Relaxed structures from a DFT study of interstitial H near the interface of pseudomorphic Al0.25Ga0.75N on GaN(0001)

They can include metastable forms and reference structures, such as a clean host or a free molecule. Learned potentials proposed many of the starting structures, and made any amorphous part.

A periodic cell (Al20Ga140HN160, net moment 1 μB), relaxed in r2SCAN:
321
Lattice="12.7344 0 0 0 11.0283 0 0 0 25.7721" pbc="T T T"
N 3.183 1.831 0.653
N 6.367 1.84 0.704
N 9.547 1.838 0.659
N 12.73 1.833 0.698
N 1.588 4.595 0.721
N 4.782 4.59 0.695
N 7.955 4.595 0.704
N 11.135 4.59 0.695
N 0 7.351 0.673
N 3.18 7.353 0.721
N 6.37 7.355 0.653
N 9.543 7.357 0.698
N 1.591 10.114 0.695
N 4.778 10.111 0.698
N 7.959 10.109 0.705
N 11.132 10.111 0.698
Ga 1.595 0.925 1.326
Ga 4.773 0.922 1.327
Ga 7.962 0.921 1.331
Ga 11.131 0.922 1.327
Ga 3.195 3.66 1.308
Ga 6.37 3.673 1.34
Ga 9.544 3.667 1.328
Ga 12.718 3.666 1.319
Ga 1.585 6.436 1.335
Ga 4.794 6.429 1.308
Ga 7.952 6.435 1.327
Ga 11.13 6.429 1.307
Ga 3.184 9.206 1.32
Ga 6.367 9.185 1.329
Ga 9.546 9.191 1.34
Ga 12.729 9.201 1.307
N 1.592 0.923 3.285
N 4.779 0.921 3.285
N 7.959 0.919 3.287
N 11.132 0.921 3.284
N 3.205 3.655 3.263
N 6.369 3.675 3.293
N 9.546 3.673 3.286
N 12.71 3.658 3.271
N 4.802 6.423 3.263
N 7.955 6.431 3.284
N 11.117 6.423 3.263
N 3.187 9.219 3.271
N 6.367 9.186 3.287
N 9.548 9.188 3.294
N 12.727 9.217 3.263
N 1.588 6.434 3.359
Ga 1.591 4.509 3.839
Ga 3.257 7.394 3.839
Ga 12.658 7.395 3.843
Ga 3.19 1.825 3.93
Ga 6.37 1.838 3.928
Ga 9.544 1.839 3.931
Ga 12.724 1.824 3.926
Ga 4.781 4.591 3.922
Ga 7.958 4.595 3.927
Ga 11.132 4.591 3.922
Ga 6.378 7.353 3.931
Ga 9.536 7.352 3.927
Ga 1.589 10.116 3.921
Ga 4.786 10.119 3.927
Ga 7.956 10.111 3.928
Ga 11.129 10.12 3.927
N 1.59 4.551 5.827
Ga 1.589 6.433 5.837
N 3.219 7.374 5.827
N 12.693 7.375 5.829
N 3.182 1.838 5.885
N 6.365 1.838 5.884
N 9.548 1.839 5.885
N 12.731 1.838 5.883
N 4.77 4.596 5.88
N 7.957 4.595 5.883
N 11.143 4.596 5.88
N 6.363 7.351 5.886
N 9.549 7.35 5.883
N 1.589 10.107 5.879
N 4.772 10.109 5.884
N 7.956 10.108 5.884
N 11.141 10.109 5.883
Ga 1.589 0.92 6.525
Ga 4.777 0.919 6.525
Ga 7.956 0.918 6.525
Ga 11.137 0.919 6.525
Ga 3.191 3.673 6.526
Ga 6.367 3.674 6.525
Ga 9.546 3.675 6.525
Ga 12.723 3.672 6.526
Ga 4.78 6.426 6.526
Ga 7.957 6.431 6.525
Ga 11.132 6.426 6.526
Ga 3.18 9.2 6.526
Ga 6.366 9.19 6.525
Ga 9.547 9.19 6.525
Ga 12.733 9.2 6.526
H 1.595 6.428 7.739
N 1.59 0.914 8.48
N 4.775 0.919 8.479
N 7.957 0.92 8.479
N 11.14 0.919 8.479
N 0.003 3.676 8.482
N 3.178 3.677 8.48
N 6.362 3.678 8.482
N 9.552 3.679 8.479
N 4.769 6.435 8.48
N 7.958 6.431 8.479
N 11.145 6.434 8.48
N 3.182 9.185 8.483
N 6.365 9.189 8.48
N 9.549 9.189 8.482
N 12.732 9.186 8.48
N 1.591 6.432 8.749
Ga 3.185 1.83 9.121
Ga 6.367 1.838 9.121
Ga 9.547 1.839 9.119
Ga 12.73 1.829 9.123
Ga 4.773 4.595 9.128
Ga 7.959 4.594 9.122
Ga 11.14 4.595 9.128
Ga 6.372 7.353 9.12
Ga 9.542 7.351 9.123
Ga 1.589 10.108 9.129
Ga 4.78 10.115 9.123
Ga 7.956 10.111 9.121
Ga 11.136 10.115 9.123
Ga 1.591 4.528 9.189
Ga 3.24 7.383 9.189
Ga 12.675 7.385 9.185
N 3.182 1.837 11.073
N 6.365 1.836 11.076
N 9.548 1.838 11.071
N 12.731 1.835 11.078
N 1.592 4.583 11.121
N 4.769 4.597 11.082
N 7.959 4.596 11.077
N 11.14 4.597 11.082
N 9.548 7.348 11.078
N 3.192 7.356 11.12
N 6.365 7.351 11.072
N 12.721 7.358 11.114
N 1.587 10.109 11.083
N 4.775 10.111 11.078
N 7.954 10.11 11.076
N 11.143 10.111 11.078
Ga 1.591 0.921 11.722
Ga 4.774 0.92 11.72
Ga 7.958 0.919 11.717
Ga 11.136 0.92 11.719
Ga 3.19 3.666 11.739
Ga 6.367 3.675 11.708
Ga 9.547 3.673 11.719
Ga 12.723 3.668 11.728
Ga 1.588 6.434 11.739
Ga 4.785 6.43 11.739
Ga 7.955 6.433 11.719
Ga 11.131 6.43 11.739
Ga 3.184 9.201 11.728
Ga 6.366 9.188 11.719
Ga 9.547 9.19 11.708
Ga 12.729 9.199 11.739
N 1.621 0.938 13.68
N 4.743 0.936 13.678
N 7.988 0.936 13.676
N 11.109 0.936 13.678
N 3.185 3.638 13.691
N 9.548 3.64 13.678
N 6.366 3.676 13.654
N 12.729 3.674 13.668
N 4.808 6.449 13.691
N 11.168 6.449 13.691
N 1.559 6.45 13.691
N 7.926 6.451 13.678
N 3.182 9.194 13.668
N 6.365 9.153 13.678
N 9.549 9.189 13.654
N 12.732 9.158 13.691
Al 3.183 1.835 14.288
Ga 6.366 1.838 14.294
Al 9.548 1.838 14.281
Ga 12.731 1.835 14.3
Ga 1.589 4.592 14.302
Ga 4.777 4.593 14.303
Ga 7.957 4.594 14.295
Ga 11.137 4.593 14.303
Ga 3.183 7.353 14.302
Al 6.368 7.353 14.287
Ga 9.546 7.353 14.299
Al 12.731 7.353 14.289
Ga 1.59 10.112 14.304
Ga 4.776 10.11 14.3
Ga 7.957 10.109 14.293
Ga 11.137 10.11 14.299
N 3.182 1.836 16.179
N 9.549 1.838 16.174
N 6.365 1.874 16.249
N 6.366 7.352 16.178
N 12.732 7.352 16.18
N 7.988 10.091 16.249
N 12.732 1.872 16.254
N 1.559 4.576 16.255
N 4.805 4.577 16.256
N 7.926 4.577 16.25
N 11.17 4.576 16.256
N 3.182 7.388 16.255
N 9.548 7.388 16.253
N 1.621 10.092 16.257
N 4.743 10.091 16.253
N 11.108 10.091 16.253
Ga 1.596 0.922 16.858
Ga 4.768 0.922 16.855
Ga 7.963 0.922 16.851
Ga 11.133 0.922 16.854
Ga 3.182 3.668 16.856
Al 6.366 3.675 16.85
Ga 9.547 3.668 16.854
Al 12.732 3.675 16.852
Ga 1.584 6.436 16.856
Ga 4.78 6.437 16.855
Ga 7.951 6.436 16.854
Ga 11.146 6.437 16.855
Al 3.182 9.19 16.852
Ga 6.366 9.183 16.854
Al 9.547 9.19 16.85
Ga 12.731 9.183 16.856
N 6.365 3.676 18.74
N 12.732 3.676 18.742
N 3.182 9.19 18.742
N 9.548 9.19 18.74
N 1.623 0.938 18.812
N 4.74 0.938 18.809
N 7.99 0.938 18.806
N 11.107 0.938 18.809
N 3.181 3.638 18.811
N 9.549 3.637 18.809
N 1.557 6.452 18.811
N 4.806 6.452 18.811
N 7.924 6.452 18.809
N 11.174 6.452 18.811
N 6.365 9.152 18.809
N 12.732 9.151 18.811
Al 3.182 1.838 19.41
Ga 6.366 1.844 19.41
Al 9.548 1.837 19.409
Ga 12.732 1.845 19.411
Ga 1.584 4.592 19.412
Ga 4.779 4.591 19.412
Ga 7.951 4.591 19.41
Ga 11.146 4.591 19.412
Ga 3.182 7.358 19.412
Al 6.365 7.352 19.41
Ga 9.549 7.359 19.411
Al 12.732 7.352 19.411
Ga 1.595 10.105 19.412
Ga 4.768 10.105 19.411
Ga 7.963 10.106 19.409
Ga 11.134 10.105 19.411
N 3.182 1.839 21.298
N 9.548 1.837 21.296
N 6.365 7.352 21.297
N 12.733 7.351 21.3
N 6.366 1.875 21.366
N 12.732 1.877 21.368
N 1.557 4.577 21.37
N 4.806 4.576 21.369
N 7.924 4.575 21.365
N 11.173 4.576 21.369
N 3.181 7.389 21.37
N 9.549 7.39 21.367
N 1.623 10.089 21.37
N 4.74 10.09 21.368
N 7.99 10.091 21.365
N 11.108 10.09 21.368
Ga 1.596 0.923 21.964
Ga 4.768 0.923 21.966
Ga 7.963 0.922 21.968
Ga 11.133 0.923 21.966
Ga 3.181 3.669 21.969
Al 6.366 3.675 21.967
Ga 9.547 3.667 21.966
Al 12.733 3.676 21.97
Ga 1.583 6.437 21.971
Ga 4.78 6.437 21.969
Ga 7.95 6.436 21.966
Ga 11.147 6.437 21.969
Al 3.182 9.189 21.97
Ga 6.366 9.183 21.966
Al 9.547 9.19 21.967
Ga 12.731 9.182 21.969
N 1.625 0.94 23.919
N 4.74 0.94 23.921
N 7.992 0.939 23.923
N 11.104 0.94 23.921
N 3.18 3.636 23.927
N 9.546 3.634 23.921
N -0.001 3.676 23.864
N 6.367 3.674 23.858
N 1.555 6.453 23.931
N 4.807 6.455 23.927
N 7.922 6.452 23.921
N 11.176 6.455 23.927
N 12.731 9.148 23.927
N 3.183 9.188 23.864
N 6.367 9.15 23.921
N 9.546 9.191 23.858
Al 3.182 1.835 24.527
Ga 6.366 1.842 24.524
Al 9.547 1.838 24.532
Ga 12.731 1.838 24.518
Ga 1.586 4.593 24.528
Ga 4.781 4.591 24.516
Ga 7.953 4.593 24.523
Ga 11.14 4.591 24.516
Ga 3.181 7.356 24.528
Al 6.368 7.354 24.528
Ga 9.545 7.358 24.519
Al 12.732 7.352 24.537
Ga 1.593 10.11 24.515
Ga 4.774 10.108 24.519
Ga 7.96 10.108 24.524
Ga 11.132 10.108 24.519

A periodic cell (Al20Ga140HN160, net moment 1 μB), relaxed in r2SCAN:
321
Lattice="12.7344 0 0 0 11.0283 0 0 0 25.7721" pbc="T T T"
N -0.001 1.835 0.709
N 3.184 1.834 0.66
N 6.366 1.837 0.707
N 9.548 1.834 0.66
N 1.589 4.591 0.709
N 4.777 4.591 0.706
N 7.955 4.591 0.706
N 11.143 4.591 0.709
N -0.001 7.349 0.661
N 6.366 7.349 0.662
N 3.183 7.35 0.707
N 9.549 7.35 0.707
N 1.593 10.102 0.706
N 4.773 10.105 0.707
N 7.959 10.105 0.707
N 11.139 10.102 0.706
Ga 1.599 0.915 1.323
Ga 4.771 0.918 1.329
Ga 7.961 0.918 1.329
Ga 11.132 0.915 1.323
Ga -0.001 3.672 1.339
Ga 3.185 3.666 1.325
Ga 6.366 3.672 1.342
Ga 9.546 3.666 1.326
Ga 1.586 6.435 1.328
Ga 4.78 6.433 1.33
Ga 7.952 6.433 1.33
Ga 11.146 6.435 1.327
Ga -0.001 9.18 1.33
Ga 3.184 9.186 1.342
Ga 6.366 9.18 1.331
Ga 9.548 9.186 1.342
N 1.599 0.909 3.281
N 4.774 0.915 3.286
N 7.958 0.915 3.286
N 11.133 0.909 3.281
N 3.187 3.667 3.283
N 6.366 3.671 3.295
N 9.544 3.667 3.283
N 12.733 3.668 3.3
N 1.589 6.432 3.286
N 4.777 6.429 3.287
N 7.955 6.43 3.288
N 11.142 6.432 3.286
N 3.184 9.184 3.295
N 6.366 9.183 3.287
N 9.547 9.184 3.295
N 12.733 9.181 3.289
Ga -0.001 1.813 3.889
Ga 3.186 1.832 3.922
Ga 6.366 1.833 3.923
Ga 9.546 1.832 3.922
Ga 1.602 4.594 3.904
Ga 4.776 4.592 3.922
Ga 7.956 4.592 3.922
Ga 11.13 4.594 3.903
Ga -0.001 7.346 3.928
Ga 3.186 7.347 3.922
Ga 6.366 7.349 3.927
Ga 9.546 7.347 3.922
Ga 1.592 10.1 3.921
Ga 4.777 10.105 3.923
Ga 7.955 10.105 3.923
Ga 11.14 10.1 3.921
N -0.001 1.795 5.858
N 3.184 1.833 5.881
N 6.366 1.834 5.88
N 9.548 1.834 5.881
N 1.595 4.585 5.871
N 4.775 4.592 5.881
N 7.958 4.592 5.881
N 11.137 4.585 5.871
N -0.001 7.342 5.889
N 3.184 7.345 5.883
N 6.366 7.349 5.883
N 9.549 7.345 5.883
N 1.591 10.099 5.881
N 4.775 10.105 5.88
N 7.957 10.105 5.88
N 11.14 10.099 5.881
Ga 12.733 3.625 6.363
Ga 1.602 0.905 6.504
Ga 4.778 0.913 6.517
Ga 7.954 0.913 6.517
Ga 11.13 0.905 6.504
Ga 3.19 3.67 6.512
Ga 6.366 3.671 6.515
Ga 9.542 3.67 6.512
Ga 1.598 6.429 6.513
Ga 4.777 6.429 6.52
Ga 7.955 6.429 6.52
Ga 11.134 6.429 6.513
Ga -0.001 9.184 6.517
Ga 3.186 9.185 6.516
Ga 6.366 9.187 6.518
Ga 9.546 9.185 6.516
H 0.001 4.796 8.09
N 0 3.82 8.429
N 1.588 0.943 8.466
N 4.777 0.916 8.474
N 7.956 0.916 8.474
N 11.144 0.944 8.466
N 3.211 3.667 8.474
N 6.366 3.672 8.475
N 9.521 3.667 8.474
N 1.593 6.421 8.483
N 4.774 6.435 8.477
N 7.958 6.435 8.477
N 11.139 6.422 8.483
N -0.001 9.192 8.476
N 3.18 9.199 8.476
N 6.366 9.191 8.475
N 9.552 9.199 8.476
Ga -0.001 1.776 9.13
Ga 3.2 1.834 9.12
Ga 6.366 1.834 9.118
Ga 9.533 1.834 9.12
Ga 4.797 4.601 9.12
Ga 7.936 4.601 9.12
Ga -0.001 7.358 9.128
Ga 3.19 7.365 9.117
Ga 6.366 7.357 9.115
Ga 9.542 7.365 9.117
Ga 1.591 10.11 9.116
Ga 4.779 10.11 9.117
Ga 7.953 10.11 9.117
Ga 11.141 10.11 9.116
Ga 1.728 4.619 9.195
Ga 11.006 4.62 9.194
N 3.186 1.844 11.07
N 6.366 1.84 11.073
N 9.547 1.844 11.069
N -0.001 1.863 11.053
N 1.606 4.603 11.106
N 4.774 4.602 11.076
N 7.959 4.602 11.076
N 11.126 4.603 11.105
N -0.001 7.358 11.075
N 3.182 7.357 11.073
N 6.366 7.356 11.068
N 9.55 7.357 11.073
N 1.587 10.123 11.069
N 4.777 10.115 11.072
N 7.955 10.115 11.072
N 11.146 10.123 11.069
Ga 1.599 0.929 11.717
Ga 4.777 0.921 11.718
Ga 7.955 0.921 11.718
Ga 11.133 0.929 11.717
Ga 3.201 3.671 11.74
Ga 6.366 3.679 11.709
Ga 9.531 3.671 11.74
Ga 12.733 3.692 11.716
Ga 4.777 6.441 11.718
Ga 7.955 6.441 11.718
Ga 1.593 6.454 11.732
Ga 11.139 6.454 11.732
Ga -0.001 9.2 11.717
Ga 3.184 9.2 11.704
Ga 6.366 9.191 11.716
Ga 9.548 9.199 11.704
N 3.181 9.196 13.649
N 9.55 9.196 13.649
N 1.62 0.945 13.671
N 4.743 0.941 13.675
N 7.989 0.941 13.675
N 11.112 0.945 13.671
N 3.185 3.643 13.687
N 9.546 3.643 13.687
N 6.366 3.68 13.653
N 12.733 3.683 13.652
N 1.56 6.458 13.683
N 4.805 6.456 13.676
N 7.927 6.456 13.676
N 11.172 6.458 13.682
N 6.366 9.158 13.674
N 12.733 9.16 13.674
Ga -0.001 1.844 14.297
Al 3.184 1.84 14.285
Ga 6.366 1.842 14.295
Al 9.548 1.84 14.285
Ga 1.592 4.601 14.299
Ga 4.778 4.602 14.3
Ga 7.954 4.601 14.3
Ga 11.14 4.601 14.299
Al -0.001 7.36 14.286
Ga 3.185 7.36 14.297
Al 6.366 7.357 14.281
Ga 9.547 7.36 14.297
Ga 1.591 10.115 14.293
Ga 4.774 10.113 14.293
Ga 7.957 10.113 14.293
Ga 11.141 10.114 14.293
N 3.182 1.84 16.174
N 9.55 1.84 16.174
N -0.001 1.878 16.249
N 6.366 1.877 16.249
N -0.001 7.357 16.175
N 3.183 7.392 16.249
N 6.366 7.355 16.172
N 9.549 7.392 16.249
N 1.622 10.096 16.247
N 4.743 10.094 16.247
N 7.989 10.094 16.247
N 11.11 10.096 16.247
N 1.559 4.58 16.25
N 4.806 4.581 16.252
N 7.926 4.581 16.252
N 11.173 4.581 16.25
Al 3.182 9.194 16.849
Al 9.549 9.194 16.849
Ga 1.597 0.925 16.855
Ga 4.769 0.925 16.854
Ga 7.963 0.925 16.854
Ga 11.135 0.925 16.855
Ga 3.183 3.671 16.854
Al 6.366 3.679 16.851
Ga 9.549 3.671 16.854
Al 12.733 3.68 16.851
Ga 1.585 6.441 16.855
Ga 4.781 6.441 16.855
Ga 7.951 6.441 16.855
Ga 11.147 6.441 16.855
Ga 6.366 9.186 16.852
Ga 12.733 9.188 16.854
N 6.366 3.677 18.74
N 12.733 3.678 18.74
N 3.182 9.192 18.738
N 9.55 9.192 18.738
N 1.623 0.94 18.808
N 4.741 0.939 18.808
N 7.991 0.94 18.808
N 11.108 0.94 18.808
N 3.182 3.639 18.808
N 9.55 3.639 18.808
N 1.557 6.454 18.808
N 4.807 6.454 18.809
N 7.925 6.454 18.809
N 11.174 6.454 18.808
N 6.366 9.153 18.807
N 12.733 9.154 18.808
Ga -0.001 1.846 19.413
Al 3.183 1.839 19.411
Ga 6.366 1.846 19.412
Al 9.55 1.839 19.411
Ga 1.585 4.593 19.413
Ga 4.78 4.593 19.413
Ga 7.952 4.593 19.413
Ga 11.147 4.593 19.413
Al -0.001 7.354 19.411
Ga 3.183 7.361 19.412
Al 6.366 7.354 19.411
Ga 9.55 7.361 19.412
Ga 1.596 10.107 19.413
Ga 4.769 10.107 19.412
Ga 7.963 10.107 19.412
Ga 11.135 10.107 19.413
N 3.182 1.838 21.298
N 9.55 1.838 21.298
N -0.001 7.352 21.298
N 6.366 7.352 21.298
N -0.001 1.876 21.369
N 6.366 1.876 21.368
N 1.558 4.576 21.369
N 4.807 4.576 21.368
N 7.925 4.576 21.368
N 11.174 4.576 21.369
N 3.182 7.39 21.368
N 9.55 7.39 21.368
N 1.624 10.09 21.368
N 4.741 10.09 21.368
N 7.991 10.09 21.367
N 11.108 10.09 21.368
Ga 1.597 0.922 21.971
Ga 4.768 0.922 21.97
Ga 7.964 0.922 21.97
Ga 11.135 0.922 21.971
Ga 3.182 3.668 21.971
Al 6.366 3.676 21.971
Ga 9.549 3.668 21.971
Al 12.733 3.676 21.973
Ga 1.584 6.437 21.971
Ga 4.781 6.437 21.971
Ga 7.951 6.437 21.971
Ga 11.148 6.437 21.971
Ga -0.001 9.182 21.971
Al 3.183 9.19 21.971
Ga 6.366 9.182 21.971
Al 9.549 9.19 21.971
N 1.625 0.937 23.927
N 4.74 0.937 23.925
N 7.992 0.937 23.925
N 11.107 0.937 23.927
N 3.182 3.634 23.927
N 9.549 3.634 23.927
N 6.366 3.674 23.862
N 12.733 3.674 23.864
N 1.556 6.451 23.927
N 4.809 6.452 23.926
N 7.923 6.452 23.926
N 11.176 6.451 23.927
N 6.366 9.148 23.926
N 12.733 9.147 23.925
N 3.183 9.188 23.863
N 9.549 9.188 23.863
Ga -0.001 1.84 24.527
Al 3.183 1.836 24.534
Ga 6.366 1.84 24.527
Al 9.549 1.835 24.534
Ga 1.587 4.591 24.527
Ga 4.779 4.591 24.526
Ga 7.953 4.591 24.526
Ga 11.145 4.591 24.527
Al -0.001 7.35 24.535
Ga 3.183 7.354 24.527
Al 6.366 7.35 24.536
Ga 9.549 7.354 24.527
Ga 1.595 10.104 24.526
Ga 4.771 10.105 24.527
Ga 7.961 10.105 24.527
Ga 11.137 10.103 24.526

A periodic cell (Al20Ga140HN160, charge -1), relaxed in r2SCAN:
321
Lattice="12.7344 0 0 0 11.0283 0 0 0 25.7721" pbc="T T T"
N 3.185 1.84 0.66
N 6.364 1.834 0.713
N 9.547 1.833 0.667
N 12.727 1.842 0.705
N 1.587 4.59 0.702
N 4.775 4.587 0.703
N 7.954 4.59 0.71
N 11.14 4.587 0.704
N 12.729 7.349 0.654
N 3.183 7.351 0.699
N 6.368 7.353 0.659
N 9.544 7.355 0.704
N 1.59 10.11 0.7
N 4.773 10.107 0.705
N 7.957 10.104 0.714
N 11.135 10.107 0.705
Ga 1.594 0.928 1.329
Ga 4.765 0.917 1.347
Ga 7.961 0.917 1.346
Ga 11.136 0.917 1.347
Ga 3.179 3.671 1.344
Ga 9.548 3.665 1.342
Ga 1.583 6.433 1.33
Ga 4.784 6.431 1.327
Ga 7.951 6.434 1.34
Ga 11.139 6.431 1.327
Ga 3.181 9.189 1.343
Ga 6.361 9.182 1.347
Ga 12.73 9.183 1.331
Ga 6.364 3.671 1.354
Ga 12.733 3.677 1.355
Ga 9.55 9.188 1.358
N 1.591 0.941 3.268
N 4.766 0.913 3.299
N 7.958 0.913 3.297
N 11.142 0.913 3.298
N -0.001 3.684 3.302
N 3.178 3.682 3.294
N 6.365 3.666 3.301
N 9.546 3.664 3.293
N 1.587 6.435 3.27
N 4.791 6.422 3.266
N 7.954 6.428 3.291
N 11.124 6.423 3.267
N 3.179 9.189 3.279
N 6.359 9.187 3.299
N 9.552 9.189 3.306
N 12.732 9.187 3.272
Ga -0.001 1.844 3.937
Ga 3.178 1.845 3.94
Ga 6.361 1.827 3.94
Ga 9.55 1.828 3.943
Ga 4.774 4.594 3.934
Ga 7.957 4.589 3.936
Ga 11.136 4.594 3.934
Ga 3.194 7.342 3.905
Ga 6.364 7.348 3.937
Ga 9.548 7.347 3.934
Ga 12.718 7.343 3.908
Ga 1.588 10.127 3.906
Ga 7.955 10.101 3.943
Ga 1.589 4.614 3.957
Ga 4.756 10.098 3.959
Ga 11.157 10.099 3.959
N 3.255 7.308 5.816
N 12.658 7.309 5.819
N 1.588 10.198 5.818
N 6.362 1.82 5.893
N 9.549 1.821 5.895
N 3.188 1.863 5.891
N 12.724 1.863 5.889
N 1.589 4.639 5.907
N 4.787 4.581 5.887
N 7.956 4.584 5.89
N 11.125 4.582 5.887
N 6.379 7.348 5.888
N 9.533 7.348 5.886
N 4.737 10.087 5.908
N 7.955 10.098 5.895
N 11.174 10.088 5.908
Ga 1.588 0.946 6.511
Ga 4.757 0.899 6.526
Ga 7.955 0.905 6.528
Ga 11.155 0.899 6.526
Ga 0.006 3.702 6.526
Ga 3.172 3.702 6.526
Ga 6.364 3.659 6.526
Ga 9.547 3.66 6.526
Ga 4.79 6.421 6.511
Ga 7.956 6.428 6.526
Ga 11.121 6.422 6.511
Ga 6.343 9.188 6.526
Ga 9.568 9.188 6.525
Ga 1.589 6.557 6.558
Ga 0.104 9.129 6.558
Ga 3.071 9.127 6.559
H 1.591 8.272 7.186
N 1.588 0.914 8.477
N 4.78 0.922 8.486
N 7.956 0.917 8.486
N 11.132 0.922 8.486
N 3.184 3.666 8.487
N 6.366 3.676 8.486
N 9.546 3.677 8.484
N 12.727 3.666 8.489
N 1.589 6.383 8.539
N 4.77 6.432 8.477
N 7.956 6.431 8.484
N 11.141 6.432 8.477
N 3.222 9.212 8.543
N 6.371 9.188 8.486
N 9.541 9.188 8.488
N 12.69 9.212 8.539
Ga 3.182 1.828 9.111
Ga 6.365 1.839 9.116
Ga 9.547 1.84 9.114
Ga 12.73 1.827 9.113
Ga 1.59 4.57 9.133
Ga 4.768 4.596 9.114
Ga 7.957 4.596 9.115
Ga 11.142 4.596 9.114
Ga 9.552 7.35 9.114
Ga 0.007 7.356 9.116
Ga 3.171 7.354 9.118
Ga 6.36 7.351 9.111
Ga 1.588 10.097 9.118
Ga 4.793 10.118 9.134
Ga 7.955 10.105 9.116
Ga 11.122 10.118 9.133
N 3.183 1.833 11.073
N 6.366 1.836 11.078
N 9.546 1.839 11.073
N 12.729 1.83 11.078
N 1.591 4.58 11.097
N 4.77 4.594 11.077
N 7.958 4.596 11.076
N 11.137 4.594 11.077
N 3.183 7.346 11.087
N 9.548 7.348 11.077
N 12.729 7.348 11.081
N 6.364 7.35 11.072
N 1.587 10.11 11.087
N 4.787 10.114 11.097
N 7.954 10.109 11.079
N 11.13 10.114 11.097
Ga 1.59 0.917 11.711
Ga 4.773 0.921 11.716
Ga 7.957 0.918 11.71
Ga 11.135 0.921 11.716
Ga 3.183 3.667 11.715
Ga 6.364 3.676 11.698
Ga 9.547 3.674 11.71
Ga 12.729 3.669 11.704
Ga 1.587 6.427 11.707
Ga 4.773 6.432 11.711
Ga 7.954 6.433 11.708
Ga 11.142 6.432 11.711
Ga 3.184 9.19 11.696
Ga 6.368 9.186 11.717
Ga 9.544 9.188 11.705
Ga 12.728 9.188 11.707
N 1.62 0.937 13.678
N 4.742 0.937 13.68
N 7.987 0.935 13.676
N 11.107 0.937 13.68
N 3.183 3.636 13.679
N 9.546 3.638 13.675
N 6.365 3.674 13.651
N 12.728 3.672 13.655
N 1.558 6.447 13.676
N 4.805 6.448 13.677
N 7.925 6.448 13.674
N 11.169 6.448 13.677
N 3.181 9.188 13.652
N 6.366 9.15 13.68
N 9.545 9.186 13.656
N 12.73 9.153 13.676
Al 3.181 1.836 14.277
Ga 6.365 1.837 14.287
Al 9.547 1.837 14.276
Ga 12.731 1.836 14.289
Ga 1.588 4.592 14.284
Ga 4.773 4.593 14.287
Ga 7.955 4.593 14.286
Ga 11.139 4.593 14.287
Al 6.365 7.349 14.276
Ga 9.547 7.349 14.288
Al 12.731 7.35 14.272
Ga 3.18 7.35 14.283
Ga 1.589 10.106 14.283
Ga 4.772 10.106 14.285
Ga 7.956 10.107 14.289
Ga 11.139 10.107 14.285
N 3.18 1.835 16.173
N 9.547 1.836 16.171
N 6.365 1.872 16.246
N 12.731 1.871 16.248
N 1.558 4.574 16.245
N 4.804 4.575 16.246
N 7.925 4.575 16.245
N 11.17 4.575 16.246
N 6.365 7.349 16.171
N 12.731 7.349 16.169
N 3.181 7.385 16.244
N 9.547 7.385 16.247
N 1.62 10.089 16.245
N 4.742 10.089 16.246
N 7.987 10.09 16.248
N 11.108 10.089 16.246
Ga 1.595 0.919 16.847
Ga 4.767 0.92 16.846
Ga 7.962 0.921 16.848
Ga 11.133 0.92 16.846
Ga 3.18 3.667 16.846
Al 6.364 3.674 16.843
Ga 9.547 3.667 16.847
Al 12.731 3.674 16.842
Ga 1.583 6.434 16.844
Ga 4.778 6.434 16.846
Ga 7.95 6.434 16.848
Ga 11.146 6.434 16.846
Al 3.18 9.188 16.841
Ga 6.364 9.181 16.846
Al 9.547 9.188 16.843
Ga 12.731 9.181 16.845
N 6.364 3.673 18.735
N 12.731 3.674 18.734
N 3.18 9.188 18.733
N 9.547 9.188 18.735
N 1.622 0.936 18.804
N 4.74 0.935 18.804
N 7.989 0.936 18.805
N 11.105 0.936 18.804
N 3.18 3.635 18.804
N 9.547 3.635 18.804
N 1.555 6.45 18.802
N 4.806 6.45 18.804
N 7.923 6.449 18.805
N 11.172 6.45 18.804
N 6.364 9.149 18.804
N 12.731 9.149 18.803
Al 3.181 1.835 19.406
Ga 6.364 1.842 19.409
Al 9.547 1.835 19.408
Ga 12.731 1.842 19.407
Ga 1.583 4.589 19.407
Ga 4.778 4.589 19.408
Ga 7.95 4.589 19.409
Ga 11.145 4.589 19.408
Al 6.364 7.35 19.407
Al 12.731 7.35 19.406
Ga 3.18 7.356 19.407
Ga 9.548 7.356 19.408
Ga 1.594 10.103 19.407
Ga 4.766 10.103 19.408
Ga 7.961 10.104 19.408
Ga 11.133 10.103 19.408
N 3.181 1.835 21.293
N 9.547 1.835 21.295
N 6.364 7.35 21.294
N 12.731 7.35 21.293
N 6.365 1.873 21.365
N 12.731 1.873 21.363
N 1.555 4.573 21.362
N 4.806 4.573 21.364
N 7.923 4.573 21.365
N 11.171 4.573 21.364
N 3.181 7.388 21.363
N 9.547 7.388 21.364
N 1.622 10.088 21.363
N 4.74 10.088 21.363
N 7.989 10.088 21.364
N 11.106 10.088 21.363
Ga 1.595 0.921 21.97
Ga 4.766 0.92 21.971
Ga 7.962 0.92 21.974
Ga 11.132 0.92 21.971
Ga 3.18 3.666 21.969
Al 6.364 3.673 21.972
Ga 9.547 3.665 21.972
Al 12.731 3.674 21.969
Ga 1.582 6.434 21.969
Ga 4.779 6.434 21.97
Ga 7.949 6.434 21.971
Ga 11.145 6.434 21.97
Al 3.181 9.188 21.97
Ga 6.364 9.181 21.971
Al 9.547 9.188 21.971
Ga 12.731 9.18 21.969
N 1.623 0.939 23.923
N 4.738 0.937 23.923
N 7.99 0.935 23.927
N 11.103 0.937 23.923
N 3.18 3.633 23.92
N 9.546 3.631 23.925
N 6.365 3.671 23.862
N 12.731 3.674 23.857
N 4.809 6.45 23.922
N 7.921 6.449 23.923
N 11.172 6.45 23.922
N 1.553 6.45 23.92
N 6.365 9.148 23.923
N 12.73 9.148 23.921
N 3.181 9.189 23.858
N 9.546 9.189 23.86
Al 3.182 1.837 24.539
Ga 6.364 1.839 24.536
Al 9.547 1.834 24.544
Ga 12.729 1.842 24.531
Ga 1.585 4.589 24.529
Ga 4.776 4.588 24.53
Ga 7.952 4.589 24.534
Ga 11.143 4.588 24.53
Al 12.73 7.35 24.535
Ga 3.181 7.354 24.527
Al 6.366 7.351 24.538
Ga 9.546 7.356 24.531
Ga 1.593 10.106 24.528
Ga 4.769 10.105 24.531
Ga 7.96 10.103 24.537
Ga 11.134 10.105 24.531
